Relaxed crystal structures

CdZnS2 (R3m), relaxed in HSE06+D3:
{"group": "R3m", "cell": {"a": 3.933, "c": 19.509}, "sites": [["Cd", "3a", 0, 0, 0], ["Zn", "3a", 0, 0, 0.5026], ["S", "3a", 0, 0, 0.8718], ["S", "3a", 0, 0, 0.384]]}

MgCdS2 (R3m), relaxed in HSE06+D3:
{"group": "R3m", "cell": {"a": 4.032, "c": 19.711}, "sites": [["Cd", "3a", 0, 0, 0], ["Mg", "3a", 0, 0, 0.5022], ["S", "3a", 0, 0, 0.8726], ["S", "3a", 0, 0, 0.3796]]}

MgCdS2 (R3m), relaxed in r2SCANh:
{"group": "R3m", "cell": {"a": 4.078, "c": 19.96}, "sites": [["Cd", "3a", 0, 0, 0], ["Mg", "3a", 0, 0, 0.5017], ["S", "3a", 0, 0, 0.8727], ["S", "3a", 0, 0, 0.3793]]}

CaCdSeS (R3m), relaxed in HSE06+D3:
{"group": "R3m", "cell": {"a": 3.99, "c": 19.148}, "sites": [["Cd", "3a", 0, 0, 0], ["Ca", "3a", 0, 0, 0.4934], ["S", "3a", 0, 0, 0.7448], ["Se", "3a", 0, 0, 0.2519]]}

SrCdSeS (R3m), relaxed in HSE06+D3:
{"group": "R3m", "cell": {"a": 4.11, "c": 19.575}, "sites": [["Cd", "3a", 0, 0, 0], ["Sr", "3a", 0, 0, 0.4938], ["S", "3a", 0, 0, 0.741], ["Se", "3a", 0, 0, 0.2573]]}

CdGeS2 (R-3m), relaxed in HSE06+D3:
{"group": "R-3m", "cell": {"a": 3.826, "c": 18.288}, "sites": [["Cd", "3a", 0, 0, 0], ["Ge", "3b", 0, 0, 0.5], ["S", "6c", 0, 0, 0.249]]}

MgCdS2 (R3m), relaxed in HSE06+D3:
{"group": "R3m", "cell": {"a": 3.817, "c": 19.672}, "sites": [["Cd", "3a", 0, 0, 0], ["Mg", "3a", 0, 0, 0.1582], ["S", "3a", 0, 0, 0.8776], ["S", "3a", 0, 0, 0.4007]]}

BaCdS2 (R-3m), relaxed in HSE06+D3:
{"group": "R-3m", "cell": {"a": 4.155, "c": 19.714}, "sites": [["Ba", "3a", 0, 0, 0], ["Cd", "3b", 0, 0, 0.5], ["S", "6c", 0, 0, 0.237]]}

CdZnS2 (I-42d), relaxed in HSE06+D3:
{"group": "I-42d", "cell": {"a": 5.606, "c": 11.045}, "sites": [["Cd", "4a", 0, 0, 0], ["Zn", "4b", 0, 0, 0.5], ["S", "8d", 0.2782, 0.25, 0.125]]}

CdZnS2 (Pna21), relaxed in HSE06+D3:
{"group": "Pna2_1", "cell": {"a": 6.805, "b": 7.909, "c": 6.45}, "sites": [["Zn", "4a", 0.0784, 0.126, 0], ["Cd", "4a", 0.0876, 0.6235, 0.0003], ["S", "4a", 0.0687, 0.1127, 0.3602], ["S", "4a", 0.096, 0.6375, 0.39]]}
